Relaxed structures: Im-3m Mo(110) on Pnma SrGd2O4(100)

12 cells of Mo(110) on 2 of SrGd2O4(100), with [3-31] along [010]; the film is strained by +1.8% and −3.5% in the plane and +0.5% along its normal. The learned potential PET-MAD placed the film on the substrate, for up to three pairs of terminations. DFT then relaxed up to 6 Å on each side of the interface, with the rest of the substrate held and the rest of the film rigid, and the same atoms of each slab alone.

The interface (Gd32Mo72O64Sr16), relaxed in r2SCAN+rVV10:
184
Lattice="-6.9009 0 0 -3.4505 -11.9805 0 0 0 46.08" pbc="T T F"
Sr -6.034 -4.041 6.58
Sr -2.584 -4.041 6.58
O -4.312 -2.338 6.814
O -0.861 -2.338 6.814
O -7.764 -5.752 7.493
O -4.314 -5.752 7.493
Gd -6.04 -1.287 8.024
Gd -2.589 -1.287 8.024
O -9.488 -11.109 8.203
O -6.038 -11.109 8.203
Gd -6.037 -7.269 8.225
Gd -2.587 -7.269 8.225
O -7.762 -8.422 8.814
O -4.312 -8.422 8.814
O -6.037 -3.426 9.006
O -2.587 -3.426 9.006
Gd -7.763 -10.627 9.466
Gd -4.313 -10.627 9.466
Gd -7.762 -4.599 9.631
Gd -4.312 -4.599 9.631
O -4.313 -0.973 9.569
O -0.862 -0.973 9.569
O -6.04 -6.192 10.089
O -2.59 -6.192 10.089
O -9.488 -9.834 10.983
O -6.038 -9.834 10.983
Sr -6.037 -1.709 11.321
Sr -2.586 -1.709 11.321
Sr -7.764 -7.875 11.369
Sr -4.314 -7.875 11.369
O -7.764 -3.91 11.712
O -4.313 -3.91 11.712
O -4.313 -0.216 12.521
O -0.863 -0.216 12.521
Gd -6.038 -4.664 12.999
Gd -2.588 -4.664 12.999
Gd -9.489 -10.633 13.084
Gd -6.038 -10.633 13.084
O -6.038 -6.941 13.104
O -2.588 -6.941 13.104
O -7.763 -9.384 13.724
O -4.313 -9.384 13.724
O -6.038 -2.597 13.939
O -2.588 -2.597 13.939
O -7.763 -5.039 14.56
O -4.313 -5.039 14.56
Gd -4.313 -1.348 14.579
Gd -0.863 -1.348 14.579
Gd -7.763 -7.316 14.664
Gd -4.313 -7.316 14.664
O -9.489 -11.764 15.143
O -6.038 -11.764 15.143
O -6.038 -8.141 15.986
O -2.588 -8.141 15.986
Sr -7.763 -10.19 16.345
Sr -4.313 -10.19 16.345
Sr -6.038 -4.2 16.346
Sr -2.588 -4.2 16.346
O -4.313 -2.151 16.705
O -0.863 -2.151 16.705
O -7.763 -5.774 17.548
O -4.313 -5.774 17.548
Gd -6.038 -1.326 18.027
Gd -2.588 -1.326 18.027
O -9.489 -11.03 18.131
O -6.038 -11.03 18.131
Gd -6.038 -7.338 18.111
Gd -2.588 -7.338 18.111
O -7.763 -8.587 18.752
O -4.313 -8.587 18.752
O -6.038 -3.394 18.966
O -2.588 -3.394 18.966
Gd -7.763 -4.642 19.606
Gd -4.313 -4.642 19.606
O -4.313 -0.951 19.587
O -0.863 -0.951 19.587
Gd -7.763 -10.654 19.691
Gd -4.313 -10.654 19.691
O -6.038 -6.207 20.17
O -2.588 -6.207 20.17
O -9.487 -9.799 20.986
O -6.037 -9.801 20.981
Sr -6.034 -1.853 21.348
Sr -2.584 -1.86 21.343
Sr -7.764 -7.73 21.387
Sr -4.315 -7.726 21.403
O -7.767 -3.815 21.716
O -4.319 -3.815 21.715
O -4.308 -0.218 22.627
O -0.844 -0.221 22.619
Gd -6.022 -10.661 23.025
Gd -9.477 -10.636 23.044
O -2.627 -6.963 23.249
Gd -6.051 -4.603 23.192
Gd -2.602 -4.608 23.181
O -6.039 -6.958 23.27
O -7.739 -9.36 23.741
O -4.323 -9.348 23.757
O -6.025 -2.436 23.846
O -2.582 -2.437 23.843
O -7.782 -5.049 24.513
O -4.322 -5.048 24.524
Gd -4.303 -1.39 24.634
Gd -0.854 -1.387 24.633
Gd -7.799 -7.186 24.744
Gd -4.345 -7.168 24.783
O -9.468 -11.717 25.102
O -5.989 -11.747 25.094
Sr -7.689 -10.252 25.979
Sr -4.273 -10.225 25.985
O -2.503 -8.317 26.24
O -6.139 -7.92 26.269
Mo -9.179 -8.302 28.21
Mo -6.445 -7.441 28.159
Mo -8.174 -5.402 28.582
Mo -5.641 -4.389 28.565
Mo -3.029 -3.372 28.556
Mo -7.35 -2.371 28.605
Mo -4.734 -1.392 28.623
Mo -2.191 -0.391 28.589
Mo -9.929 -11.383 28.722
Mo -3.907 -6.363 28.662
Mo -7.396 -10.361 28.829
Mo -4.783 -9.354 28.809
Mo -8.602 -6.871 30.722
Mo -3.459 -4.869 30.737
Mo -7.772 -3.884 30.735
Mo -5.184 -2.893 30.745
Mo -2.599 -1.879 30.739
Mo -7.777 -11.866 30.824
Mo -5.197 -10.875 30.831
Mo -9.513 -9.845 30.838
Mo -6.961 -8.819 30.805
Mo -4.329 -7.852 30.785
Mo -6.059 -5.864 30.764
Mo -6.921 -0.881 30.779
Mo -9.937 -11.362 33.028
Mo -7.349 -10.361 33.03
Mo -4.769 -9.356 33.027
Mo -9.078 -8.352 33.018
Mo -6.489 -7.359 33.008
Mo -3.888 -6.362 33.001
Mo -8.217 -5.364 32.993
Mo -5.62 -4.376 32.995
Mo -3.033 -3.376 33.008
Mo -7.35 -2.382 33.002
Mo -4.758 -1.387 33.015
Mo -2.17 -0.385 33.029
Mo -7.779 -11.859 35.249
Mo -5.191 -10.86 35.249
Mo -9.504 -9.862 35.249
Mo -6.916 -8.864 35.249
Mo -4.328 -7.865 35.249
Mo -8.642 -6.867 35.249
Mo -6.054 -5.868 35.249
Mo -3.466 -4.87 35.249
Mo -7.779 -3.872 35.249
Mo -5.191 -2.873 35.249
Mo -2.603 -1.875 35.249
Mo -6.916 -0.876 35.249
Mo -9.936 -11.361 37.484
Mo -7.348 -10.363 37.484
Mo -4.76 -9.364 37.484
Mo -9.073 -8.366 37.484
Mo -6.486 -7.367 37.484
Mo -3.898 -6.369 37.484
Mo -8.211 -5.371 37.484
Mo -5.623 -4.372 37.484
Mo -3.035 -3.374 37.484
Mo -7.348 -2.376 37.484
Mo -4.76 -1.377 37.484
Mo -2.172 -0.379 37.484
Mo -7.783 -11.857 39.626
Mo -5.195 -10.859 39.626
Mo -9.508 -9.861 39.626
Mo -6.92 -8.862 39.626
Mo -4.332 -7.864 39.626
Mo -8.646 -6.866 39.626
Mo -6.058 -5.867 39.626
Mo -3.47 -4.869 39.626
Mo -7.783 -3.87 39.626
Mo -5.195 -2.872 39.626
Mo -2.607 -1.874 39.626
Mo -6.92 -0.875 39.626

The strained slab of Im-3m Mo(110) alone (Mo72), relaxed in r2SCAN+rVV10:
72
Lattice="-6.9009 0 0 -3.4505 -11.9805 0 0 0 24" pbc="T T F"
Mo -9.923 -11.351 6.492
Mo -7.335 -10.352 6.492
Mo -4.747 -9.354 6.492
Mo -9.06 -8.356 6.492
Mo -6.472 -7.357 6.492
Mo -3.885 -6.359 6.492
Mo -8.198 -5.361 6.492
Mo -5.61 -4.362 6.492
Mo -3.022 -3.364 6.492
Mo -7.335 -2.365 6.492
Mo -4.747 -1.367 6.492
Mo -2.159 -0.369 6.492
Mo -7.767 -11.849 8.624
Mo -5.179 -10.851 8.624
Mo -9.492 -9.853 8.624
Mo -6.904 -8.854 8.624
Mo -4.316 -7.856 8.624
Mo -8.63 -6.858 8.624
Mo -6.042 -5.859 8.624
Mo -3.454 -4.861 8.624
Mo -7.767 -3.862 8.624
Mo -5.179 -2.864 8.624
Mo -2.591 -1.866 8.624
Mo -6.904 -0.867 8.624
Mo -9.923 -11.351 10.868
Mo -7.335 -10.352 10.868
Mo -4.747 -9.354 10.868
Mo -9.06 -8.355 10.868
Mo -6.472 -7.357 10.868
Mo -3.884 -6.359 10.868
Mo -8.197 -5.36 10.868
Mo -5.609 -4.362 10.868
Mo -3.022 -3.364 10.868
Mo -7.335 -2.365 10.868
Mo -4.747 -1.367 10.868
Mo -2.159 -0.368 10.868
Mo -7.766 -11.85 13.111
Mo -5.178 -10.851 13.111
Mo -9.491 -9.853 13.111
Mo -6.903 -8.855 13.111
Mo -4.315 -7.856 13.111
Mo -8.628 -6.858 13.111
Mo -6.04 -5.859 13.111
Mo -3.453 -4.861 13.111
Mo -7.766 -3.863 13.111
Mo -5.178 -2.864 13.111
Mo -2.59 -1.866 13.111
Mo -6.903 -0.868 13.111
Mo -9.923 -11.352 15.346
Mo -7.335 -10.354 15.346
Mo -4.747 -9.355 15.346
Mo -9.06 -8.357 15.346
Mo -6.472 -7.359 15.346
Mo -3.884 -6.36 15.346
Mo -8.197 -5.362 15.346
Mo -5.61 -4.364 15.346
Mo -3.022 -3.365 15.346
Mo -7.335 -2.367 15.346
Mo -4.747 -1.368 15.346
Mo -2.159 -0.37 15.346
Mo -7.77 -11.849 17.488
Mo -5.182 -10.85 17.488
Mo -9.495 -9.852 17.488
Mo -6.907 -8.854 17.488
Mo -4.319 -7.855 17.488
Mo -8.632 -6.857 17.488
Mo -6.045 -5.858 17.488
Mo -3.457 -4.86 17.488
Mo -7.77 -3.862 17.488
Mo -5.182 -2.863 17.488
Mo -2.594 -1.865 17.488
Mo -6.907 -0.867 17.488
